Relaxed structures: amorphous SiO2/HfO2 with an oxide layer of 50% Dy and 50% Zr

Each slab has the added oxide between SiO2 below and HfO2 above. Learned potentials melted, quenched and relaxed it. DFT then relaxed only its middle, for up to 12 steps.

A slab (Dy4Hf24O110Si24Zr4), relaxed in r2SCAN:
166
Lattice="10.5 0 0 0 10.5 0 0 0 29" pbc="T T F"
O 4.976 3.59 5.14
O 7.311 4.863 5.191
O 5.118 6.359 5.2
O 5.819 0.955 5.341
O 6.064 8.851 5.252
O 8.697 2.614 5.446
O 8.28 0.032 5.472
O 0.345 1.408 5.518
O 3.318 1.573 5.618
Si 5.746 4.946 5.656
Si 4.845 2.131 5.891
O 9.864 5.05 5.949
Si 5.002 7.804 5.929
O 3.46 8.271 5.855
Si 6.719 10.214 5.877
Si 9.296 1.217 6.022
Si 8.514 4.124 6.003
Si 1.825 1.175 6.196
O 1.703 10.051 6.201
O 1.164 7.209 6.407
Si 2.095 8.552 6.681
Si 0.31 5.913 6.981
O 5.679 4.941 7.289
O 5.481 2.404 7.402
O 1.847 2.175 7.484
O 7.958 3.794 7.5
O 5.318 7.782 7.529
O 6.62 9.999 7.514
O 9.252 0.925 7.651
O 1.253 4.799 7.713
Si 6.4 3.652 7.973
O 9.771 6.56 8.006
O 2.117 8.838 8.28
Si 1.799 3.466 8.462
Si 5.643 9.071 8.463
O 8.858 8.914 8.68
O 4.357 10.012 8.781
Si 8.965 0.034 8.977
O 3.082 4.034 9.29
Si 9.26 7.42 9.253
O 6.306 3.703 9.544
Si 2.929 9.64 9.461
O 0.847 2.799 9.605
O 7.694 0.647 9.829
O 6.291 8.513 9.81
O 10.25 0.305 9.905
O 2.274 0.529 9.939
O 8.241 6.281 9.918
Si 0.916 1.339 10.333
O 3.901 6.31 10.502
O 10.285 7.751 10.475
Si 3.295 4.792 10.713
O 3.203 8.784 10.835
Si 6.041 3.744 11.114
O 9.129 3.819 11.152
Si 8.43 5.287 11.219
Si 7.24 0.921 11.376
Si 6.552 8.701 11.394
O 4.501 3.992 11.502
Si 3.881 7.51 11.591
O 6.431 2.29 11.673
O 8.089 8.421 11.742
O 2.158 4.889 11.823
O 6.912 4.952 11.751
O 6.24 10.231 11.816
O 0.758 1.653 11.904
Si 9.566 7.72 11.961
O 5.423 7.796 12.148
O 8.532 0.987 12.333
O 9.335 6.13 12.262
Zr 9.62 2.562 12.614
O 3.082 7.21 12.977
O 0.002 8.399 13.041
O 2.708 3.002 13.692
Hf 3.114 4.923 13.684
Dy 1.823 8.798 14.026
O 8.199 3.345 14.109
O 5.042 5.03 14.285
O 7.993 7.088 14.258
O 2.358 0.436 14.456
O 0.222 2.385 14.496
Si 1.869 2.007 14.599
Zr 6.339 3.566 15.058
Dy 6.032 7.114 15.087
O 5.218 1.958 15.236
O 2.229 5.394 15.35
O 4.614 9.033 15.299
Zr 9.345 7.222 15.611
O 0.598 8.356 15.694
Hf 9.388 3.377 15.828
Zr 4.184 0.329 15.881
O 9.973 5.251 15.91
O 2.262 2.337 16.132
O 6.84 5.279 16.199
O 7.568 2.682 16.55
O 7.726 8.116 16.534
Hf 1.66 5.61 17.243
O 2.823 0.071 17.414
O 9.962 2.494 17.468
O 2.806 7.223 17.508
O 5.527 0.203 17.599
O 5.426 7.143 17.674
O 0.085 6.922 17.793
O 0.269 0.2 17.941
Hf 1.479 1.851 17.879
Dy 1.359 8.83 17.883
O 5.714 3.648 18.071
Hf 6.653 8.838 18.082
O 1.14 3.923 18.192
Hf 6.696 5.536 18.199
Hf 6.837 1.806 18.275
O 7.873 10.385 18.513
O 8.545 4.992 18.725
O 3.182 5.242 18.892
O 3.054 2.153 19.128
O 7.66 7.351 19.059
Hf 3.994 7.158 19.246
Dy 4.022 0.097 19.392
Hf 9.902 3.629 19.354
Hf 9.548 0.329 19.478
O 8.36 2.153 19.501
Hf 4.282 3.675 19.503
Hf 9.534 6.929 19.499
O 2.817 8.739 19.59
O 5.474 8.821 19.795
O 10.338 8.844 19.802
O 0.413 1.862 19.945
O 5.565 1.861 19.921
O 5.532 5.464 19.933
O 0.226 5.397 20.062
O 4.323 0.138 21.588
O 9.571 0.137 21.587
O 4.323 3.629 21.596
O 9.574 3.625 21.595
O 4.325 7.122 21.591
O 9.572 7.127 21.591
O 1.596 0.128 21.785
O 6.845 0.123 21.788
O 1.598 3.627 21.794
O 6.848 3.624 21.785
O 1.595 7.124 21.788
O 6.847 7.12 21.792
Hf 0.48 1.877 22.079
Hf 5.729 1.874 22.077
Hf 0.482 5.373 22.083
Hf 5.73 5.37 22.082
Hf 0.483 8.877 22.075
Hf 5.735 8.872 22.078
Hf 3.067 0.129 23.172
Hf 8.318 0.126 23.174
Hf 3.066 3.625 23.182
Hf 8.313 3.621 23.177
Hf 3.068 7.124 23.174
Hf 8.318 7.121 23.176
O 4.359 8.878 23.544
O 9.61 8.878 23.544
O 1.914 1.874 23.606
O 4.356 1.877 23.55
O 7.162 1.874 23.603
O 9.605 1.873 23.552
O 1.917 5.378 23.608
O 4.358 5.376 23.554
O 7.166 5.369 23.607
O 9.605 5.376 23.551
O 1.921 8.877 23.597
O 7.171 8.872 23.603

A slab (Dy4Hf24O110Si24Zr4), relaxed in r2SCAN:
166
Lattice="10.5 0 0 0 10.5 0 0 0 30" pbc="T T F"
O 4.485 0.013 5.27
O 4.401 7.62 5.332
O 4.502 2.638 5.816
O 2.312 8.982 5.91
Si 3.951 9.093 5.868
O 3.802 5.15 6.012
Si 5.057 1.201 6.267
O 6.688 1.162 6.432
O 2.048 3.235 6.644
Si 4.222 6.594 6.613
Si 3.596 3.694 6.66
O 0.42 6.954 7.046
Si 1.615 8.083 7.119
O 8.996 0.065 7.319
O 10.227 4.294 7.269
O 4.698 9.013 7.332
O 5.656 6.439 7.355
O 8.428 6.353 7.545
O 2.917 7.122 7.528
Si 7.608 0.792 7.748
Si 0.862 3.185 7.744
O 4.47 0.941 7.784
Si 9.959 5.845 7.786
O 0.477 1.61 7.927
O 0.916 9.347 7.92
Si 10.395 0.1 8.181
O 4.059 3.789 8.208
Si 6.963 6.134 8.247
O 6.933 4.547 8.538
Si 5.059 10.08 8.48
O 8.03 2.126 8.619
O 6.671 10.283 8.647
O 1.39 3.783 9.171
Si 7.128 3.234 9.408
O 10.243 5.736 9.402
O 6.884 6.849 9.699
O 9.865 10.451 9.732
O 5.685 2.603 9.763
Si 4.451 3.664 9.795
O 4.245 10.073 9.828
Si 0.533 4.575 10.255
O 4.915 5.143 10.257
O 4.548 7.654 10.418
Si 5.63 6.521 10.678
O 7.622 3.873 10.797
O 10.11 3.421 10.947
Si 4.019 9.034 11.027
O 3.559 3.199 11.12
O 2.434 8.807 11.141
Si 9.549 10.36 11.297
O 1.273 5.268 11.524
Si 8.838 3.928 11.817
O 8.628 9.092 11.795
O 0.258 7.578 11.913
O 8.845 1.137 11.98
O 0.517 10.232 12.052
Si 1.276 8.775 12.211
O 9.244 5.441 12.284
O 6.006 6.558 12.254
O 4.711 9.625 12.316
Si 0.227 6.079 12.495
Si 3.946 3.194 12.721
O 5.159 2.157 13.071
O 8.322 3.139 13.109
O 4.793 4.547 13.217
Si 8.361 8.986 13.403
Si 4.973 6.18 13.469
O 3.59 6.956 13.537
Si 8.745 1.503 13.622
Zr 5.345 0.256 13.823
O 2.754 3.06 13.806
O 1.639 8.788 13.767
O 6.853 9.276 13.882
O 0.583 6.062 14.081
O 9.171 10.277 14.098
O 8.843 7.732 14.303
Dy 1.246 0.485 14.356
O 10.105 2.02 14.435
O 3.439 0.277 14.488
O 7.338 1.448 14.518
Dy 6.584 3.68 14.542
O 5.843 6.147 14.856
Zr 2.225 7.29 15.15
O 8.51 4.624 15.194
Zr 9.479 6.286 15.555
Zr 3.051 3.684 15.852
O 3.322 5.74 15.882
O 5.532 10.458 15.886
Dy 7.636 9.856 16.045
O 1.154 9.892 16.145
O 5.135 3.357 16.172
O 3.619 8.371 16.202
O 2.534 1.751 16.441
Dy 9.726 2.983 16.373
Hf 3.626 0.003 16.509
O 0.737 6.781 16.543
O 1.128 4.073 16.589
Hf 5.156 7.032 16.587
O 6.929 7.876 16.93
O 8.928 0.93 16.998
O 9.425 5.133 17.445
O 9.388 8.761 17.433
O 7.531 3.224 17.735
Hf 0.334 10.176 17.942
O 3.33 3.711 17.983
O 5.205 5.702 18.045
O 0.473 1.718 18.1
O 4.452 1.195 18.184
Hf 0.973 5.392 18.17
Hf 5.302 3.318 18.271
O 2.429 10.219 18.267
O 7.03 10.18 18.331
Hf 2.433 1.976 18.7
O 4.751 8.418 18.699
Hf 8.161 1.413 18.77
O 2.332 6.681 18.784
Hf 8.139 8.493 18.906
Hf 8.241 4.698 19.047
O 7.483 6.584 19.186
Hf 2.78 8.493 19.42
O 6.32 1.839 19.671
O 10.059 5.633 19.715
Hf 5.504 10.375 19.731
O 9.206 10.399 19.702
O 1.469 3.816 19.802
Hf 5.563 6.729 19.819
O 0.843 8.955 19.777
O 9.041 2.944 19.869
O 6.248 4.374 19.892
O 3.941 2.829 20.308
O 1.471 1.214 20.439
O 6.545 8.645 20.475
O 3.753 10.303 20.645
O 9.103 7.916 20.751
Hf 0.123 2.633 21.099
O 3.659 7.626 21.059
Hf 2.81 4.27 21.392
Hf 10.209 9.622 21.496
Hf 5.598 2.663 21.551
Hf 10.303 6.219 21.631
O 6.372 0.577 21.735
O 6.221 6.37 21.679
O 1.827 5.947 21.88
Hf 2.73 0.856 22.115
O 9.92 4.281 22.162
Hf 7.593 7.899 22.197
O 9.879 1.113 22.258
O 1.978 2.784 22.288
O 4.612 4.408 22.39
O 1.445 9.911 22.419
O 7.4 2.988 22.453
O 0.358 7.822 22.667
Hf 2.45 7.98 22.671
O 8.535 9.579 22.814
O 4.447 1.599 22.939
O 8.656 6.321 22.903
Hf 8.168 1.237 23.373
Hf 5.254 6.121 23.413
O 3.567 9.713 23.371
Hf 5.486 10.164 23.352
O 6.052 8.192 23.523
Hf 8.292 4.364 23.588
O 3.5 6.853 23.915
O 6.638 5.123 24.387
O 6.726 0.545 24.543
O 8.891 2.708 24.492

A slab (Dy4Hf24O110Si24Zr4), relaxed in r2SCAN:
166
Lattice="10.5 0 0 0 10.5 0 0 0 29" pbc="T T F"
O 0.985 2.749 5.311
O 1.237 5.369 5.437
O 4.037 5.784 5.508
O 2.121 0.061 5.684
O 10.129 0.573 5.685
O 2.299 7.861 5.662
O 9.185 4.072 5.893
Si 1.067 1.28 6.02
Si 0.334 4.105 6.008
O 6.572 4.59 5.996
Si 2.515 6.272 5.985
O 8.583 8.67 5.99
O 7.373 2.01 6.072
O 6.233 7.219 6.056
Si 5.492 5.781 6.322
Si 7.741 3.559 6.524
O 6.373 9.893 6.529
Si 1.964 9.177 6.559
Si 9.562 9.841 6.598
Si 7.108 8.425 6.689
Si 7.122 0.737 7.088
O 0.416 9.106 7.109
O 8.574 0.166 7.615
O 1.441 1.63 7.589
O 0.587 4.054 7.608
O 2.531 6.176 7.603
O 5.068 5.57 7.883
O 2.905 9.26 7.885
O 7.752 3.458 8.18
O 3.155 3.699 8.153
O 7.347 8.009 8.248
O 6.284 1.317 8.344
Si 1.657 3.068 8.325
Si 3.575 5.255 8.437
Si 6.919 2.568 9.227
Si 2.824 8.975 9.467
O 4.027 7.948 9.636
Si 7.31 7.644 9.808
O 1.303 8.431 9.841
O 1.296 2.77 9.876
O 5.793 3.469 9.956
O 3.655 5.497 10.034
O 8.653 6.771 10.2
O 6.116 6.69 10.32
O 7.947 2.138 10.409
O 7.223 9.119 10.527
Si 4.526 6.773 10.62
O 3.135 10.121 10.587
O 3.666 2.439 10.869
Si 2.129 2.529 11.235
Si 0.43 8.586 11.184
O 9.624 9.5 11.171
Si 5.059 3.047 11.356
O 10.017 4.718 11.645
Si 9.242 6.129 11.581
Si 8.108 9.651 11.773
O 5.873 1.748 11.924
O 10.465 7.212 11.922
Si 7.482 2.018 11.978
O 1.762 1.192 12.097
O 4.173 7.01 12.142
Si 2.629 10.303 12.13
O 1.947 3.812 12.198
O 1.453 9.153 12.328
O 8.203 0.64 12.44
O 5 4.231 12.447
O 8.114 6.15 12.722
O 7.656 3.284 12.932
Si 0.469 4.187 12.907
O 7.444 8.796 12.991
O 3.615 10.14 13.389
Zr 3.377 5.305 13.593
O 10.386 2.936 13.669
O 1.072 5.439 13.724
Zr 6.914 4.978 13.776
Dy 0.894 7.626 14.113
Dy 4.904 8.091 14.127
O 5.293 5.95 14.338
O 2.97 7.118 14.359
O 9.479 9.237 14.548
Si 7.895 8.974 14.59
Dy 10.238 0.977 14.76
O 3.325 4.067 15.061
O 1.383 9.627 15.177
O 7.028 10.205 15.161
O 7.248 7.687 15.3
Zr 3.187 0.209 15.524
O 1.724 1.698 15.507
O 8.416 2.048 15.555
O 7.738 5.057 15.628
O 4.763 1.449 15.705
O 4.202 8.959 16.023
O 0.356 7.129 16.061
Hf 6.577 1.235 16.336
Hf 2.115 3.446 16.459
O 0.287 4.334 16.468
Hf 8.809 3.662 16.597
O 9.928 0.316 16.987
Hf 0.591 9.103 16.966
Dy 7.53 6.8 17.277
O 6.892 3.026 17.427
O 2.517 10.22 17.513
O 2.541 5.269 17.576
O 9.36 7.936 17.694
Hf 0.636 6.087 17.755
O 1.86 7.761 17.889
O 5.904 8.094 18.045
Zr 3.775 8.321 18.003
O 2.69 2.448 18.086
O 6.189 0.601 18.218
O 9.641 2.726 18.203
O 8.995 5.243 18.283
Hf 9.62 0.848 18.928
O 0.414 9.746 19.087
Hf 2.615 0.824 19.238
Hf 6.028 2.516 19.199
O 4.912 4.138 19.217
O 0.995 4.467 19.448
Hf 3.176 4.97 19.448
O 4.21 9.596 19.448
O 8.191 9.979 19.398
O 3.924 6.784 19.647
Hf 9.529 8.334 19.615
Hf 6.286 9.318 19.555
Hf 9.695 4.018 19.738
O 0.443 6.938 19.839
O 0.778 1.646 19.92
O 7.923 2.219 19.945
O 7.69 7.482 19.902
O 4.321 1.642 19.951
O 2.534 0.286 21.503
O 6.043 0.289 21.501
O 9.544 0.289 21.497
O 2.532 5.538 21.505
O 6.041 5.543 21.501
O 9.539 5.542 21.508
O 2.537 2.81 21.703
O 6.04 2.814 21.693
O 9.538 2.816 21.695
O 2.547 8.063 21.7
O 6.046 8.066 21.692
O 9.549 8.064 21.7
Hf 0.786 1.696 21.986
Hf 4.29 1.698 21.989
Hf 7.791 1.698 21.982
Hf 0.796 6.946 21.994
Hf 4.296 6.949 21.987
Hf 7.796 6.949 21.988
Hf 2.538 4.281 23.088
Hf 6.041 4.283 23.082
Hf 9.538 4.282 23.088
Hf 2.547 9.532 23.089
Hf 6.049 9.531 23.084
Hf 9.549 9.534 23.084
O 0.79 0.321 23.458
O 4.293 0.323 23.457
O 7.8 0.323 23.452
O 0.784 3.13 23.515
O 4.292 3.134 23.514
O 7.788 3.132 23.511
O 0.79 5.571 23.465
O 4.288 5.573 23.455
O 7.787 5.575 23.46
O 0.801 8.379 23.521
O 4.302 8.381 23.515
O 7.795 8.382 23.513

A slab (Dy4Hf24O110Si24Zr4), relaxed in r2SCAN:
166
Lattice="10.5 0 0 0 10.5 0 0 0 29" pbc="T T F"
O 5.09 1.649 5.18
O 2.459 2.173 5.195
O 3.092 10.142 5.162
O 7.808 2.2 5.445
O 2.63 7.328 5.469
Si 3.602 1.123 5.665
O 6.095 4.151 5.706
O 10.441 2.784 5.76
O 9.418 0.23 5.923
Si 6.279 2.517 5.897
O 2.141 4.635 5.853
O 0.182 6.115 5.915
Si 3.26 8.761 6.013
Si 1.507 3.139 6.092
Si 9.194 1.832 6.221
Si 1.749 6.162 6.245
O 4.846 8.746 6.236
O 8.343 5.433 6.352
O 9.32 8.074 6.48
Si 6.777 5.261 6.697
O 6.265 6.781 6.652
O 7.219 9.412 6.775
Si 9.443 6.507 6.851
Si 8.832 9.543 6.876
Si 6.088 8.315 7.142
O 3.617 1.126 7.296
O 6.202 2.205 7.495
O 2.619 8.9 7.49
O 1.699 2.822 7.687
O 8.988 1.961 7.846
O 1.749 6.509 7.853
O 6.53 4.688 8.197
Si 3.077 2.262 8.323
O 4.138 3.494 8.423
O 9.324 9.931 8.374
O 9.465 6.393 8.483
Si 5.746 3.326 8.574
Si 2.61 7.685 8.565
O 5.972 8.357 8.775
O 3.969 6.852 8.879
Si 9.015 0.897 9.1
O 2.638 1.642 9.723
Si 5.234 7.264 9.793
O 7.579 0.738 9.874
O 1.851 8.173 9.853
Si 9.187 6.267 10.029
O 6.217 3.359 10.185
O 8.403 4.884 10.212
O 9.959 1.433 10.308
O 5.995 5.993 10.421
O 8.28 7.506 10.625
O 0.091 6.395 10.847
Si 6.923 4.729 10.88
O 5.445 10.287 10.994
Si 0.942 7.806 11.105
O 4.561 7.941 11.084
O 10.331 9.029 11.171
Si 6.914 0.33 11.278
Si 2.64 1.177 11.254
O 2.882 10.088 11.308
Si 8.914 8.508 11.744
Si 4.283 9.387 11.697
Si 10.231 1.954 11.848
O 3.909 1.889 11.915
O 10.085 3.558 12.038
O 1.328 1.597 12.101
O 7.8 9.673 12.069
O 6.646 1.58 12.339
O 7.39 4.879 12.473
O 1.734 7.616 12.453
Si 5.173 2.324 12.757
O 5.16 3.913 12.824
O 9.459 1.275 13.097
O 9.292 7.685 13.103
O 4.386 9.287 13.278
Zr 9.613 4.856 13.455
O 5.116 1.691 14.246
Hf 6.119 4.954 14.267
O 0.863 5.546 14.254
Zr 1.036 7.851 14.338
O 1.21 9.745 14.367
O 5.758 6.972 14.623
Dy 7.365 1.266 14.739
Dy 0.445 1.168 14.849
O 8.148 5.721 14.834
Dy 7.866 7.986 14.773
O 9.722 3.516 14.909
Zr 4.433 8.495 15.047
O 7.005 3.449 15.214
O 2.829 7.133 15.182
O 6.249 9.581 15.322
O 2.252 2.807 15.377
O 4.365 4.396 15.425
Zr 2.442 4.888 15.468
O 8.989 10.482 15.507
O 3.449 0.089 15.689
O 10.043 7.905 15.786
Hf 4.047 1.98 15.934
Hf 8.528 4.305 16.417
O 6.165 1.332 16.767
O 7.772 8.257 16.884
O 0.735 0.341 17.013
Hf 9.754 9.462 17.098
O 4.363 8.815 17.316
O 8.659 2.61 17.363
Hf 6.294 9.639 17.422
O 2.031 5.114 17.472
Hf 2.562 10.092 17.471
O 9.57 5.627 17.63
O 1.525 8.354 17.571
O 6.97 5.194 17.664
O 3.357 1.482 17.81
Hf 0.681 6.736 18.243
O 8.208 10.415 18.232
Hf 7.346 1.667 18.431
Hf 7.966 6.953 18.408
O 9.673 7.985 18.747
O 6.391 8.247 18.912
O 4.565 3.359 19.036
O 5.655 0.421 19.074
Hf 2.868 4.586 19.307
Hf 6.066 4.682 19.428
O 4.41 5.932 19.416
Dy 4.397 8.115 19.648
O 3.012 10.038 19.574
Hf 3.968 1.393 19.731
O 7.097 2.985 19.934
O 1.763 6.27 19.859
O 2.306 2.813 20.01
O 7.268 6.171 20.077
O 0.451 1.142 21.601
O 5.7 1.137 21.613
O 0.446 4.637 21.601
O 5.696 4.631 21.615
O 0.448 8.139 21.603
O 5.697 8.127 21.614
O 2.98 1.136 21.797
O 8.228 1.134 21.806
O 2.975 4.64 21.799
O 8.223 4.631 21.814
O 2.977 8.139 21.799
O 8.226 8.134 21.809
Hf 1.862 2.888 22.08
Hf 7.111 2.882 22.101
Hf 1.861 6.388 22.083
Hf 7.111 6.383 22.101
Hf 1.862 9.888 22.083
Hf 7.114 9.884 22.097
Hf 4.446 1.135 23.194
Hf 9.703 1.135 23.192
Hf 4.444 4.636 23.195
Hf 9.703 4.633 23.193
Hf 4.444 8.135 23.195
Hf 9.701 8.135 23.193
O 0.498 2.888 23.558
O 3.299 2.887 23.61
O 5.741 2.882 23.573
O 8.556 2.881 23.626
O 0.497 6.386 23.559
O 3.299 6.389 23.614
O 5.742 6.38 23.574
O 8.557 6.386 23.623
O 0.496 9.89 23.558
O 3.298 9.886 23.617
O 5.741 9.884 23.564
O 8.555 9.886 23.623

A slab (Dy4Hf24O110Si24Zr4), relaxed in r2SCAN:
166
Lattice="10.5 0 0 0 10.5 0 0 0 29" pbc="T T F"
O 4.387 8.602 5.14
O 2.157 7.042 5.28
O 7.006 9.18 5.305
O 1.742 9.541 5.358
O 4.971 0.527 5.55
O 9.665 8.575 5.567
Si 2.89 8.423 5.715
Si 5.517 9.542 5.856
O 5.868 2.868 5.994
O 2.182 4.626 6.019
O 10.315 5.756 5.96
O 10.125 0.453 6.087
O 7.888 6.806 6.064
Si 8.16 8.385 6.138
O 8.047 4.34 6.164
Si 0.329 9.527 6.177
O 3.144 2.26 6.303
Si 1.388 6 6.257
Si 4.702 1.822 6.461
O 0.4 2.81 6.478
Si 8.85 5.644 6.628
Si 1.938 3.24 6.782
Si 7.188 3.207 6.886
O 8.286 2.009 7.042
Si 9.874 1.693 7.059
O 3.113 8.473 7.332
O 5.635 9.435 7.47
O 8.072 8.752 7.733
O 0.643 9.047 7.715
O 1.496 6.551 7.789
O 4.987 1.571 8.054
O 8.966 5.626 8.252
Si 1.843 8.073 8.256
O 1.97 3.516 8.367
O 6.578 3.609 8.356
O 10.328 1.296 8.544
Si 6.776 9.222 8.597
Si 5.436 2.734 9.124
O 6.872 7.506 9.247
Si 8.245 6.615 9.422
O 4.141 3.538 9.64
Si 2.564 3.277 9.827
O 2.151 8.333 9.801
Si 0.401 1.397 10.043
O 6.712 10.034 9.957
O 9.43 7.575 10.139
O 1.974 1.8 10.151
O 6.021 2.135 10.467
O 9.853 2.511 10.677
O 4.574 8.785 10.692
O 8.335 5.591 10.765
O 0.389 0.02 10.896
O 2.019 4.17 11.034
Si 3.139 8.111 11.089
O 3.174 6.477 11.217
Si 5.888 9.48 11.294
Si 9.509 6.551 11.424
O 0.514 6.122 11.721
Si 2.027 5.546 11.862
Si 6.093 1.869 12.043
Si 9.154 2.556 12.126
O 8.804 9.692 12.053
O 5.7 0.298 12.23
O 7.664 2.073 12.345
O 6.637 8.415 12.277
Si 10.275 10.308 12.374
O 2.716 8.661 12.509
O 10.045 1.384 12.919
O 8.927 7.122 12.885
O 9.456 3.866 13.027
Si 8.103 8.566 12.972
O 5.309 2.808 13.085
O 2.3 5.293 13.441
O 0.341 9.525 13.631
O 2.131 2.146 13.742
O 6.822 5.407 13.927
Zr 0.426 2.958 14.33
O 8.036 9.095 14.492
Dy 2.849 8.799 14.621
Zr 5.763 3.956 14.686
Hf 8.613 5.322 14.737
O 4.256 10.489 14.658
O 0.147 4.903 15.048
Zr 3.044 1.391 15.314
O 9.683 1.94 15.433
Zr 2.242 5.228 15.41
Dy 6.165 9.744 15.445
O 4.216 4.951 15.46
Dy 9.952 10.27 15.563
O 7.736 3.752 15.666
O 4.779 8.128 15.732
O 1.688 10.43 15.662
O 4.935 2.32 15.966
O 1.883 7.144 16.015
O 1.73 3.139 16.057
O 8.508 6.694 16.18
O 7.634 0.6 16.473
Hf 8.466 2.237 17.112
O 10.077 9.036 17.555
O 10.318 1.136 17.664
O 3.03 1.29 17.672
O 6.79 8.715 17.746
O 10.065 3.672 17.817
Dy 4.726 7.667 17.809
O 3.05 9.128 17.768
Hf 4.763 2.454 17.921
O 3.193 3.794 17.929
Hf 8.58 7.572 17.913
Hf 1.4 7.91 17.877
O 6.709 3.15 17.97
Hf 1.334 2.534 18.073
O 10.443 6.627 18.497
O 2.723 6.621 18.619
O 5.202 5.804 18.866
O 5.13 0.771 18.986
O 8.082 5.965 19.005
O 8.274 0.854 19.158
Hf 6.756 10.051 19.345
Hf 3.148 10.356 19.293
Hf 10.121 10.4 19.292
Hf 6.708 4.557 19.396
Hf 9.959 4.876 19.358
Hf 3.382 4.998 19.434
O 1.407 1.052 19.602
O 1.37 3.933 19.744
O 1.343 8.973 19.732
O 8.498 8.838 19.801
O 4.887 8.899 19.822
O 4.894 3.504 19.883
O 8.458 3.621 19.945
O 3.162 4.819 21.487
O 6.664 4.815 21.486
O 10.162 4.818 21.485
O 3.169 10.064 21.482
O 6.663 10.067 21.484
O 10.17 10.069 21.481
O 3.165 2.29 21.672
O 6.66 2.29 21.677
O 10.163 2.293 21.679
O 3.163 7.539 21.683
O 6.667 7.537 21.674
O 10.159 7.541 21.68
Hf 1.414 3.408 21.965
Hf 4.912 3.41 21.967
Hf 8.411 3.408 21.967
Hf 1.412 8.655 21.965
Hf 4.916 8.655 21.966
Hf 8.412 8.657 21.965
Hf 3.165 0.82 23.064
Hf 6.662 0.822 23.068
Hf 10.164 0.82 23.065
Hf 3.16 6.069 23.072
Hf 6.663 6.071 23.069
Hf 10.158 6.07 23.07
O 1.41 4.774 23.441
O 4.91 4.777 23.442
O 8.411 4.777 23.441
O 1.417 10.024 23.436
O 4.917 10.027 23.438
O 8.417 10.03 23.433
O 1.417 1.966 23.489
O 4.911 1.971 23.495
O 8.411 1.97 23.494
O 1.407 7.216 23.495
O 4.916 7.219 23.493
O 8.409 7.222 23.5
